Relaxed point defects in InP (F-43m)

Each is one defect in a periodic cell, named by the atoms that it adds and removes. Nearby atoms may have rearranged, and its site needn't be the most stable one. Unless it was free, the lattice is the bulk crystal's, which may come from another functional.

F in place of one P atom (FIn27P26, charge -1, atomic moments summing to 0.5 μB), loosely relaxed in r2SCAN+rVV10:
54
Lattice="-8.8286 0 8.8286 0 8.8286 8.8286 -8.8286 8.8286 0" pbc="T T T"
In -8.595 11.227 2.707
In -8.854 5.89 2.973
P -4.419 4.428 4.402
P -7.386 7.379 4.414
P -10.283 10.222 4.398
In -2.841 2.984 5.78
In -5.897 5.918 5.861
In -8.878 8.774 5.943
P -13.102 10.269 7.218
P -7.361 4.392 7.354
P -10.321 7.286 7.437
P -4.416 7.35 7.365
P -7.371 10.285 7.358
P -10.288 13.254 7.361
In -5.664 2.996 8.597
In -5.893 8.832 8.834
In -8.822 11.776 8.831
In -11.747 14.742 8.841
In -11.766 2.986 8.862
In -8.851 5.803 8.907
In -14.749 5.979 8.861
In -11.801 8.814 8.867
In -8.778 0.31 9.08
F -15.37 9.976 9.368
P -7.357 7.333 10.304
P -10.293 10.294 10.303
P -4.418 10.285 10.316
P -13.239 13.209 10.305
P -7.373 13.257 10.315
P -10.296 16.21 10.333
P -10.223 4.288 10.421
P -13.35 7.478 10.383
In -11.789 5.914 11.735
In -14.986 9.149 11.721
In -8.829 8.816 11.775
In -11.765 11.747 11.799
In -5.892 11.777 11.766
In -14.786 14.631 11.791
In -11.833 17.606 11.821
P -10.304 7.35 13.246
P -7.359 10.296 13.243
P -16.292 13.11 13.164
P -13.255 10.31 13.263
P -10.324 13.244 13.27
P -13.319 16.114 13.269
In -11.769 8.839 14.718
In -14.735 11.809 14.709
In -8.852 11.754 14.713
In -17.627 14.727 14.716
In -14.753 17.64 14.747
In -11.812 14.7 14.758
P -10.317 10.318 16.208
P -13.298 13.262 16.246
P -16.274 16.289 16.281

F in place of one P atom (FIn27P26, charge +1, atomic moments summing to 0.5 μB), loosely relaxed in r2SCAN+rVV10:
54
Lattice="-8.8286 0 8.8286 0 8.8286 8.8286 -8.8286 8.8286 0" pbc="T T T"
In -2.946 0.035 2.949
In -5.879 2.955 2.945
In -5.861 8.715 2.96
P -4.414 4.43 4.413
P -7.395 7.353 4.416
P -10.268 10.333 4.385
In -5.878 0.033 5.877
In -8.82 2.952 5.883
In -2.94 2.977 5.888
In -11.771 5.903 5.883
In -5.871 5.911 5.887
In -8.835 8.864 5.889
P -10.31 7.386 7.343
P -7.383 4.445 7.353
P -4.412 7.382 7.36
P -13.27 10.33 7.386
P -7.355 10.31 7.356
P -10.292 13.258 7.365
In -11.771 2.953 8.834
In -5.891 3.028 8.834
In -8.836 5.941 8.819
In -2.941 5.911 8.818
In -11.764 8.862 8.819
In -5.888 8.855 8.833
In -8.828 11.781 8.827
In -5.879 14.682 8.821
In -8.842 17.553 8.806
P -10.302 4.445 10.273
P -13.235 7.35 10.259
P -7.355 7.379 10.299
F -16.159 9.606 10.288
P -10.298 10.31 10.298
P -4.41 10.312 10.301
P -7.355 13.237 10.302
P -13.237 13.271 10.328
P -10.295 16.186 10.339
In -8.819 3.029 11.762
In -11.767 5.909 11.784
In -5.878 5.941 11.778
In -8.822 8.855 11.767
In -11.768 11.778 11.763
In -8.836 14.682 11.779
P -10.295 7.383 13.242
P -13.282 10.308 13.201
P -7.353 10.313 13.243
P -16.157 13.273 13.248
P -10.312 13.231 13.256
P -13.228 16.215 13.254
In -8.84 5.91 14.713
In -11.77 8.851 14.713
In -14.72 11.78 14.714
P -10.257 10.31 16.225
P -13.228 13.233 16.172
P -16.143 16.18 16.182

F in place of one P atom (FIn64P63, charge +2), relaxed in r2SCAN+rVV10:
128
Lattice="-11.7714 0 11.7714 0 11.7714 11.7714 -11.7714 11.7714 0" pbc="T T T"
In -5.9 2.95 2.95
In -5.893 8.831 2.949
In -8.84 11.658 2.921
In -2.98 5.929 2.957
In -0.268 3.209 3.206
P -4.423 4.423 4.415
P -7.368 7.362 4.409
P -10.351 10.296 4.403
P -13.272 13.211 4.442
In -8.826 2.95 5.876
In -2.976 2.971 5.918
In -5.892 5.904 5.889
In -0.018 5.928 5.921
In -8.828 8.837 5.879
In -2.955 8.845 5.896
In -11.765 11.772 5.926
In -5.911 11.768 5.864
In -8.831 14.687 5.909
P -10.318 7.369 7.344
P -7.365 4.422 7.357
P -4.418 7.364 7.361
P -13.254 10.297 7.357
P -7.368 10.306 7.352
P -16.192 13.237 7.364
P -10.305 13.243 7.377
P -13.245 16.194 7.366
In -5.869 2.97 8.811
In -8.82 5.927 8.803
In -2.947 5.904 8.835
In -11.776 8.839 8.831
In -5.882 8.846 8.823
In -0.009 8.831 8.834
In -14.71 11.776 8.835
In -8.828 11.768 8.841
In -11.78 14.721 8.842
In -5.887 14.7 8.827
In -8.831 17.633 8.824
In -2.924 11.769 8.85
P -10.344 4.437 10.285
P -13.254 7.359 10.291
P -7.359 7.372 10.301
P -16.186 10.294 10.29
P -10.309 10.304 10.3
P -4.41 10.306 10.31
P -19.111 13.204 10.282
P -13.246 13.242 10.302
P -7.361 13.243 10.302
P -16.187 16.193 10.308
P -10.301 16.18 10.303
P -13.239 19.134 10.311
In -8.592 3.18 11.532
In -11.767 5.947 11.78
In -5.863 5.926 11.763
In -14.714 8.837 11.77
In -2.939 8.837 11.771
In -8.824 8.855 11.766
In -17.616 11.767 11.78
In -11.772 11.779 11.775
In -5.899 11.769 11.769
In -14.705 14.722 11.769
In -8.833 14.709 11.774
In -2.969 14.688 11.77
In -11.776 17.646 11.77
In -5.883 17.633 11.771
In -8.816 20.534 11.756
In -11.755 23.429 11.779
P -13.269 4.443 13.203
P -16.203 7.368 13.227
P -10.303 7.394 13.245
P -19.134 10.285 13.193
P -13.247 10.303 13.238
F -22.037 12.608 13.205
P -16.171 13.242 13.242
P -10.302 13.243 13.245
P -4.435 13.244 13.247
P -13.243 16.181 13.246
P -7.361 16.181 13.242
P -10.301 19.111 13.243
P -7.358 10.305 13.251
P -19.117 16.207 13.286
P -16.175 19.139 13.261
P -13.234 22.067 13.293
In -8.842 5.945 14.709
In -5.891 8.838 14.719
In -11.783 8.854 14.724
In -14.706 11.768 14.719
In -8.833 11.779 14.715
In -2.987 11.772 14.707
In -17.636 14.689 14.716
In -11.772 14.71 14.714
In -14.72 17.636 14.715
In -8.828 17.646 14.717
In -11.786 20.538 14.727
P -19.199 13.239 16.117
P -13.249 7.371 16.19
P -16.195 10.305 16.179
P -10.296 10.303 16.189
P -13.243 13.241 16.185
P -7.359 13.243 16.189
P -22.036 16.212 16.211
P -16.194 16.169 16.19
P -10.303 16.181 16.185
P -19.123 19.13 16.195
P -13.259 19.099 16.201
P -16.187 22.068 16.197
In -11.777 11.768 17.648
In -8.829 8.836 17.656
In -5.893 11.776 17.654
In -14.717 14.699 17.658
In -17.658 17.647 17.658
In -11.773 17.637 17.661
In -14.719 20.591 17.66
P -13.238 10.305 19.136
P -16.189 13.226 19.128
P -10.3 13.243 19.113
P -19.127 16.168 19.12
P -13.248 16.17 19.135
P -22.058 19.138 19.145
P -16.187 19.116 19.127
P -19.12 22.066 19.129
In -8.839 11.767 20.559
In -11.775 14.69 20.577
In -14.718 17.648 20.597
In -17.655 20.589 20.596
P -13.177 13.24 22.139
P -16.18 16.169 22.066
P -19.114 19.095 22.054
P -22.024 22.056 22.075

F in place of one P atom (FIn27P26, charge +2), relaxed in HSE06:
54
Lattice="-8.8286 0 8.8286 0 8.8286 8.8286 -8.8286 8.8286 0" pbc="T T T"
In -5.886 2.953 2.94
In -5.889 8.723 2.921
In -0.282 3.247 3.221
P -4.421 4.426 4.409
P -7.409 7.359 4.395
P -10.322 10.28 4.443
In -2.95 2.987 5.897
In -5.872 5.934 5.859
In -0.015 5.933 5.917
In -8.814 8.842 5.916
In -5.883 11.745 5.894
P -7.398 4.45 7.328
P -10.303 7.36 7.345
P -13.224 10.27 7.343
P -4.417 7.374 7.365
P -7.357 10.307 7.365
P -10.292 13.256 7.37
In -5.631 3.215 8.575
In -8.818 5.946 8.835
In -2.916 5.933 8.821
In -11.731 8.838 8.836
In -5.884 8.85 8.831
In -2.95 11.747 8.822
In -8.825 11.781 8.83
In -5.869 14.655 8.811
In -8.809 17.552 8.834
P -13.25 7.35 10.239
P -10.332 4.456 10.255
P -7.353 7.383 10.301
F -16.14 9.667 10.257
P -10.288 10.305 10.298
P -4.417 10.309 10.302
P -7.352 13.236 10.298
P -13.214 13.277 10.345
P -10.281 16.189 10.358
In -11.801 5.934 11.786
In -5.895 5.941 11.767
In -8.822 8.849 11.77
In -2.974 8.844 11.763
In -11.758 11.746 11.772
In -8.838 14.658 11.78
P -10.292 7.374 13.237
P -13.291 10.287 13.189
P -7.35 10.307 13.238
P -13.229 16.185 13.25
P -10.313 13.215 13.256
P -16.145 13.28 13.278
In -11.77 8.829 14.713
In -5.891 8.836 14.678
In -8.829 11.748 14.701
In -11.767 14.71 14.711
P -10.244 10.288 16.234
P -13.222 13.212 16.165
P -16.125 16.179 16.196

F in place of one P atom (FIn27P26, charge +1, atomic moments summing to 0.5 μB), loosely relaxed in HSE06:
54
Lattice="-8.8286 0 8.8286 0 8.8286 8.8286 -8.8286 8.8286 0" pbc="T T T"
In -2.941 0.04 2.945
In -5.879 2.956 2.943
In -5.87 8.72 2.948
P -4.407 4.429 4.411
P -7.394 7.355 4.415
P -10.265 10.34 4.382
In -5.873 0.038 5.878
In -8.818 2.948 5.885
In -2.941 2.973 5.889
In -11.768 5.903 5.88
In -5.866 5.912 5.879
In -8.83 8.869 5.885
P -10.305 7.389 7.34
P -7.375 4.448 7.35
P -4.41 7.38 7.358
P -13.275 10.337 7.393
P -7.352 10.315 7.355
P -10.294 13.259 7.357
In -11.765 2.947 8.829
In -5.884 3.04 8.827
In -8.83 5.943 8.817
In -2.934 5.913 8.815
In -11.762 8.867 8.817
In -5.885 8.854 8.83
In -8.828 11.784 8.823
In -5.872 14.679 8.814
In -8.828 17.556 8.82
P -10.304 4.452 10.269
P -13.236 7.356 10.25
P -7.354 7.382 10.3
F -16.162 9.604 10.291
P -10.297 10.315 10.298
P -4.409 10.316 10.298
P -7.352 13.238 10.298
P -13.237 13.274 10.32
P -10.294 16.185 10.342
In -8.848 3.065 11.787
In -11.773 5.916 11.781
In -5.875 5.941 11.775
In -8.823 8.855 11.766
In -11.771 11.777 11.762
In -8.833 14.68 11.779
P -10.292 7.377 13.24
P -13.28 10.301 13.199
P -7.352 10.314 13.241
P -16.158 13.278 13.247
P -13.226 16.219 13.249
P -10.311 13.228 13.256
In -8.835 5.916 14.72
In -11.766 8.844 14.711
In -14.718 11.776 14.707
P -10.253 10.301 16.224
P -13.223 13.227 16.166
P -16.135 16.187 16.184

F in place of one P atom (FIn27P26), loosely relaxed in HSE06:
54
Lattice="-8.8286 0 8.8286 0 8.8286 8.8286 -8.8286 8.8286 0" pbc="T T T"
In -5.885 2.947 2.942
In -2.895 0.085 2.959
In -2.911 5.865 2.956
In -5.842 8.613 2.979
P -10.159 10.441 4.26
P -4.41 4.405 4.418
P -7.398 7.31 4.454
In -8.86 8.91 5.823
In -5.868 0.083 5.93
In -8.818 2.974 5.91
In -11.78 5.93 5.873
In -5.87 5.867 5.917
In -11.777 11.746 5.883
P -10.336 7.454 7.316
P -7.359 10.321 7.328
P -10.313 13.238 7.344
P -7.375 4.448 7.389
P -4.42 7.386 7.354
P -13.397 10.438 7.499
In -11.744 2.972 8.835
In -2.981 5.873 8.806
In -8.874 5.972 8.78
In -11.83 8.908 8.793
In -5.898 8.867 8.824
In -8.84 11.774 8.814
In -5.874 14.674 8.805
In -8.872 17.451 8.779
In -6.236 2.957 9.164
P -10.267 4.448 10.279
P -13.199 7.305 10.253
P -7.365 7.389 10.29
F -16.163 9.241 10.277
P -10.326 10.321 10.294
P -4.401 10.322 10.288
P -7.362 13.231 10.292
P -13.29 13.28 10.303
P -10.343 16.143 10.335
In -8.496 2.965 11.426
In -11.813 11.803 11.743
In -5.854 5.978 11.798
In -8.831 8.866 11.756
In -8.845 14.676 11.78
P -10.302 7.384 13.234
P -13.301 10.285 13.181
P -16.178 13.283 13.195
P -7.367 10.321 13.253
P -10.332 13.225 13.259
P -13.218 16.288 13.264
In -8.851 5.87 14.673
In -11.778 8.857 14.705
In -14.739 11.803 14.669
P -13.221 13.224 16.149
P -16.15 16.138 16.136
P -10.252 10.284 16.229

F in place of one P atom (FIn27P26, charge -1, atomic moments summing to 0.5 μB), loosely relaxed in HSE06:
54
Lattice="-8.8286 0 8.8286 0 8.8286 8.8286 -8.8286 8.8286 0" pbc="T T T"
In -8.606 11.235 2.717
In -8.853 5.893 2.972
P -4.41 4.43 4.393
P -7.379 7.37 4.419
P -10.287 10.231 4.402
In -2.848 2.982 5.789
In -5.891 5.909 5.863
In -8.872 8.776 5.933
P -13.108 10.261 7.222
P -7.365 4.397 7.357
P -10.316 7.292 7.427
P -4.417 7.354 7.365
P -7.367 10.287 7.353
P -10.278 13.256 7.354
In -5.661 3.005 8.592
In -5.897 8.832 8.84
In -8.82 11.775 8.832
In -11.749 14.735 8.836
In -11.757 2.99 8.864
In -8.862 5.801 8.908
In -14.745 5.983 8.856
In -11.803 8.803 8.869
In -8.784 0.304 9.076
F -15.376 10.002 9.373
P -7.36 7.324 10.306
P -10.299 10.294 10.304
P -4.412 10.288 10.314
P -13.242 13.214 10.307
P -7.369 13.264 10.312
P -10.296 16.203 10.323
P -10.224 4.288 10.426
P -13.356 7.476 10.389
In -11.784 5.916 11.724
In -14.985 9.142 11.732
In -8.83 8.814 11.775
In -11.772 11.748 11.803
In -5.893 11.776 11.765
In -14.789 14.629 11.801
In -11.82 17.608 11.814
P -10.302 7.344 13.246
P -7.36 10.293 13.247
P -16.3 13.11 13.163
P -13.259 10.307 13.269
P -10.323 13.245 13.268
P -13.308 16.119 13.261
In -11.765 8.838 14.715
In -14.739 11.815 14.702
In -8.855 11.755 14.718
In -17.615 14.729 14.712
In -14.755 17.629 14.747
In -11.814 14.698 14.759
P -10.319 10.314 16.21
P -13.298 13.255 16.247
P -16.279 16.289 16.285

F in place of one P atom (FIn27P26, charge -2), loosely relaxed in HSE06:
54
Lattice="-8.8286 0 8.8286 0 8.8286 8.8286 -8.8286 8.8286 0" pbc="T T T"
In -8.562 11.112 2.657
In -8.856 5.913 2.974
P -4.402 4.431 4.39
P -7.358 7.353 4.427
P -10.259 10.198 4.376
In -2.806 2.974 5.745
In -5.914 5.877 5.871
In -8.858 8.748 5.93
In -2.939 8.811 5.889
P -13.068 10.266 7.184
P -10.273 13.256 7.342
P -7.375 4.365 7.371
P -10.317 7.288 7.439
P -4.422 7.318 7.369
P -7.365 10.282 7.352
In -5.634 2.99 8.568
In -5.891 8.821 8.834
In -8.816 11.779 8.83
In -11.761 3.006 8.857
In -8.875 5.782 8.923
In -14.763 6.045 8.869
In -11.816 8.802 8.877
In -11.749 14.709 8.853
In -8.832 0.467 9.145
F -15.277 9.969 9.268
P -7.36 7.318 10.306
P -10.294 10.294 10.305
P -4.409 10.282 10.311
P -13.249 13.186 10.314
P -7.368 13.274 10.311
P -10.297 16.192 10.298
P -10.23 4.281 10.446
P -13.381 7.529 10.425
In -11.8 5.931 11.688
In -8.837 8.804 11.783
In -15.041 9.282 11.793
In -11.767 11.737 11.826
In -5.889 11.78 11.76
In -14.799 14.61 11.811
In -11.812 17.579 11.799
P -10.307 7.324 13.247
P -7.36 10.294 13.243
P -16.317 13.097 13.159
P -13.223 10.308 13.322
P -10.319 13.256 13.267
P -13.318 16.116 13.26
In -8.877 11.741 14.716
In -14.734 11.83 14.703
In -17.581 14.744 14.721
In -11.819 14.698 14.764
In -14.76 17.628 14.76
P -10.37 10.313 16.179
P -13.32 13.289 16.266
P -16.318 16.344 16.307

F in place of one P atom (FIn27P26, charge -4), loosely relaxed in HSE06:
54
Lattice="-8.8286 0 8.8286 0 8.8286 8.8286 -8.8286 8.8286 0" pbc="T T T"
In -8.705 9.116 0.456
In -6.347 9.125 2.812
In -5.885 2.94 2.952
In -11.728 8.786 2.969
P -10.105 10.318 4.21
P -4.372 4.413 4.385
P -7.37 7.269 4.451
In -11.63 11.704 5.739
In -8.863 8.792 5.837
In -5.892 5.832 5.88
In -11.808 5.882 5.925
In -14.683 8.894 6.029
P -4.414 7.328 7.349
P -7.368 10.281 7.339
P -13.202 10.506 7.316
P -10.272 13.24 7.31
P -7.387 4.393 7.368
P -10.349 7.386 7.393
In -11.718 2.973 8.846
In -8.906 5.847 8.843
In -14.733 5.994 8.848
In -5.89 8.814 8.826
In -11.911 8.896 8.796
In -8.839 11.77 8.825
In -11.781 14.653 8.82
F -15.033 9.732 9.107
In -6.267 3.042 9.21
P -7.36 7.322 10.307
P -10.321 10.287 10.306
P -4.401 10.278 10.31
P -13.246 13.214 10.335
P -7.366 13.245 10.309
P -10.351 16.086 10.304
P -10.247 4.356 10.396
P -13.35 7.488 10.382
In -17.114 11.388 11.216
In -11.804 5.936 11.68
In -8.84 8.814 11.786
In -11.832 11.709 11.835
In -8.885 14.683 11.821
In -14.725 14.674 11.85
P -13.325 10.224 13.24
P -16.278 13.189 13.193
P -10.316 7.343 13.259
P -7.36 10.287 13.271
P -10.343 13.186 13.295
P -13.275 16.214 13.298
In -11.772 8.889 14.711
In -14.728 11.809 14.664
In -17.567 14.765 14.743
In -8.885 11.711 14.786
P -13.286 13.244 16.237
P -10.295 10.219 16.271
P -16.267 16.312 16.294

F in place of one P atom (FIn27P26, charge -3, atomic moments summing to 0.5 μB), loosely relaxed in HSE06:
54
Lattice="-8.8286 0 8.8286 0 8.8286 8.8286 -8.8286 8.8286 0" pbc="T T T"
In -5.887 2.954 2.949
In -6.287 9.189 2.901
In -8.877 5.886 2.99
P -10.166 10.246 4.28
P -4.4 4.441 4.397
P -7.38 7.315 4.455
In -2.741 2.973 5.684
In -5.93 5.858 5.894
In -8.873 8.77 5.907
In -2.954 8.842 5.9
In -14.744 8.83 5.965
P -13.024 10.32 7.152
P -10.28 13.267 7.342
P -7.404 4.367 7.388
P -10.325 7.31 7.429
P -4.429 7.313 7.373
P -7.374 10.285 7.355
In -5.624 3.031 8.559
In -5.893 8.823 8.834
In -8.829 11.784 8.829
In -11.746 3.002 8.864
In -8.894 5.805 8.93
In -14.758 6.033 8.867
In -11.835 8.825 8.863
In -11.786 14.677 8.868
F -15.158 9.988 9.096
In -17.614 9.186 9.225
P -7.369 7.336 10.317
P -10.302 10.295 10.315
P -4.413 10.284 10.319
P -13.27 13.178 10.349
P -7.371 13.266 10.318
P -10.349 16.138 10.322
P -13.383 7.532 10.408
P -10.243 4.312 10.454
In -17.233 11.201 11.326
In -11.818 5.95 11.672
In -8.856 8.802 11.807
In -11.804 11.7 11.849
In -14.803 14.639 11.837
In -11.795 17.599 11.817
P -16.325 13.139 13.179
P -10.328 7.328 13.271
P -13.294 10.256 13.297
P -7.367 10.295 13.259
P -10.336 13.214 13.29
P -13.31 16.142 13.28
In -14.743 11.83 14.689
In -17.562 14.767 14.748
In -8.898 11.704 14.761
In -11.82 14.695 14.768
P -10.348 10.257 16.247
P -13.316 13.271 16.264
P -16.301 16.349 16.316
